Relaxed structures: Cr(110) on B2O3(01−11) (trigonal boria structure)

The metal film is strained to fit the substrate, and the learned potential PET-MAD placed it. DFT then relaxed the substrate's upper half and the film's two nearest planes, with the rest of the film rigid.

The substrate's slab alone (54 B and 81 O atoms), relaxed in r2SCAN+rVV10:
135
Lattice="2.1619 9.0341 0 -12.9715 0 0 0 0 27.7768" pbc="T T F"
O -11.2 1.654 5.5
O -6.876 1.654 5.5
O -2.552 1.654 5.5
O -9.105 8.329 5.776
O -4.781 8.329 5.776
O -0.458 8.329 5.776
B -10.619 0.506 5.929
B -6.295 0.506 5.929
B -1.971 0.506 5.929
O -8.33 3.383 6.043
O -4.006 3.383 6.043
O 0.318 3.383 6.043
B -8.817 4.572 6.436
B -4.493 4.572 6.436
B -0.169 4.572 6.436
O -10.181 4.724 6.381
O -5.858 4.724 6.381
O -1.534 4.724 6.381
B -11.759 2.461 6.46
B -7.436 2.461 6.46
B -3.112 2.461 6.46
O -9.509 0.568 6.755
O -5.186 0.568 6.755
O -0.862 0.568 6.755
O -8.018 5.652 6.752
O -3.695 5.652 6.752
O 0.629 5.652 6.752
B -10.969 5.764 6.763
B -6.646 5.764 6.763
B -2.322 5.764 6.763
B -9.37 7.736 6.985
B -5.046 7.736 6.985
B -0.722 7.736 6.985
O -10.468 6.954 7.183
O -6.144 6.954 7.183
O -1.82 6.954 7.183
O -11.453 2.213 7.79
O -7.129 2.213 7.79
O -2.806 2.213 7.79
B -9.818 0.044 7.98
B -5.494 0.044 7.98
B -1.17 0.044 7.98
O -8.699 8.184 8.108
O -4.375 8.184 8.108
O -0.051 8.184 8.108
O -8.79 3.432 8.932
O -4.467 3.432 8.932
O -0.143 3.432 8.932
B -12.043 2.578 8.971
B -7.719 2.578 8.971
B -3.395 2.578 8.971
O -9.113 0.453 9.068
O -4.789 0.453 9.068
O -0.466 0.453 9.068
O -10.483 4.891 9.532
O -6.159 4.891 9.532
O -1.835 4.891 9.532
B -9.447 4.095 9.93
B -5.123 4.095 9.93
B -0.8 4.095 9.93
O -8.012 6.233 9.938
O -3.688 6.233 9.938
O 0.635 6.233 9.938
B -10.973 6.078 9.995
B -6.649 6.078 9.995
B -2.326 6.078 9.995
O -11.463 2.162 10.153
O -7.139 2.162 10.153
O -2.815 2.162 10.153
O -10.175 7.152 10.309
O -5.851 7.152 10.309
O -1.527 7.152 10.309
B -8.81 7.3 10.263
B -4.486 7.3 10.263
B -0.162 7.3 10.263
B -9.415 0.202 10.393
B -5.091 0.202 10.393
B -0.767 0.202 10.393
O -8.306 8.461 10.788
O -3.982 8.461 10.788
O 0.342 8.461 10.788
O -9.11 3.875 11.238
O -4.786 3.875 11.238
O -0.463 3.875 11.238
B -12.025 1.74 11.34
B -7.701 1.74 11.34
B -3.377 1.74 11.34
O -8.756 0.865 11.387
O -4.432 0.865 11.387
O -0.108 0.865 11.387
O -10.841 5.208 12.191
O -6.517 5.208 12.191
O -2.193 5.208 12.191
B -9.808 4.301 12.324
B -5.484 4.301 12.324
B -1.16 4.301 12.324
O -11.442 2.121 12.519
O -7.118 2.121 12.519
O -2.794 2.121 12.519
O -8.297 6.427 13.112
O -3.974 6.427 13.112
O 0.35 6.427 13.112
B -11.519 5.652 13.313
B -7.195 5.652 13.313
B -2.872 5.652 13.313
O -9.506 3.777 13.55
O -5.182 3.777 13.55
O -0.858 3.777 13.55
B -8.799 7.614 13.538
B -4.475 7.614 13.538
B -0.152 7.614 13.538
O -10.173 7.727 13.546
O -5.849 7.727 13.546
O -1.525 7.727 13.546
B -11.752 1.88 13.849
B -7.428 1.88 13.849
B -3.104 1.88 13.849
O -8.011 8.65 13.934
O -3.688 8.65 13.934
O 0.636 8.65 13.934
B -6.648 8.806 13.871
B -2.324 8.806 13.871
B 2 8.806 13.871
O -12.646 0.96 14.269
O -8.323 0.96 14.269
O -3.999 0.96 14.269
B -10.616 3.842 14.373
B -6.292 3.842 14.373
B -1.968 3.842 14.373
O -11.263 5.054 14.521
O -6.939 5.054 14.521
O -2.615 5.054 14.521
O -11.199 2.695 14.806
O -6.875 2.695 14.806
O -2.551 2.695 14.806

The strained film alone (72 Cr atoms), relaxed in r2SCAN+rVV10:
72
Lattice="2.1619 9.0341 0 -12.9715 0 0 0 0 27.7768" pbc="T T F"
Cr -7.439 0.32 17.102
Cr -0.954 0.32 17.102
Cr -11.523 1.324 17.102
Cr -5.037 1.324 17.102
Cr -9.121 2.328 17.102
Cr -2.635 2.328 17.102
Cr -6.719 3.332 17.102
Cr -0.233 3.332 17.102
Cr -10.802 4.336 17.102
Cr -4.317 4.335 17.102
Cr -8.4 5.339 17.102
Cr -1.914 5.339 17.102
Cr -5.998 6.343 17.102
Cr 0.488 6.343 17.102
Cr -10.082 7.347 17.102
Cr -3.596 7.347 17.102
Cr -7.68 8.351 17.102
Cr -1.194 8.351 17.102
Cr -9.481 0.822 19.168
Cr -2.995 0.822 19.168
Cr -7.079 1.826 19.168
Cr -0.593 1.826 19.168
Cr -11.163 2.83 19.168
Cr -4.677 2.83 19.168
Cr -8.76 3.834 19.168
Cr -2.275 3.834 19.168
Cr -6.358 4.838 19.168
Cr 0.127 4.838 19.168
Cr -10.442 5.841 19.168
Cr -3.956 5.841 19.168
Cr -8.04 6.845 19.168
Cr -1.554 6.845 19.168
Cr -5.638 7.849 19.168
Cr 0.848 7.849 19.168
Cr -9.721 8.853 19.168
Cr -3.236 8.853 19.168
Cr -7.439 0.321 21.242
Cr -0.954 0.321 21.242
Cr -11.523 1.324 21.242
Cr -5.037 1.324 21.242
Cr -9.121 2.328 21.242
Cr -2.635 2.328 21.242
Cr -6.719 3.332 21.242
Cr -0.233 3.332 21.242
Cr -10.802 4.336 21.242
Cr -4.317 4.336 21.242
Cr -8.4 5.34 21.242
Cr -1.914 5.34 21.242
Cr -5.998 6.343 21.242
Cr 0.488 6.343 21.242
Cr -10.082 7.347 21.242
Cr -3.596 7.347 21.242
Cr -7.679 8.351 21.242
Cr -1.194 8.351 21.242
Cr -9.481 0.823 23.325
Cr -2.995 0.823 23.325
Cr -7.079 1.826 23.325
Cr -0.593 1.826 23.325
Cr -11.163 2.83 23.325
Cr -4.677 2.83 23.325
Cr -8.76 3.834 23.325
Cr -2.275 3.834 23.325
Cr -6.358 4.838 23.325
Cr 0.127 4.838 23.325
Cr -10.442 5.841 23.325
Cr -3.956 5.841 23.325
Cr -8.04 6.845 23.325
Cr -1.554 6.845 23.325
Cr -5.638 7.849 23.325
Cr 0.848 7.849 23.325
Cr -9.721 8.853 23.325
Cr -3.236 8.853 23.325
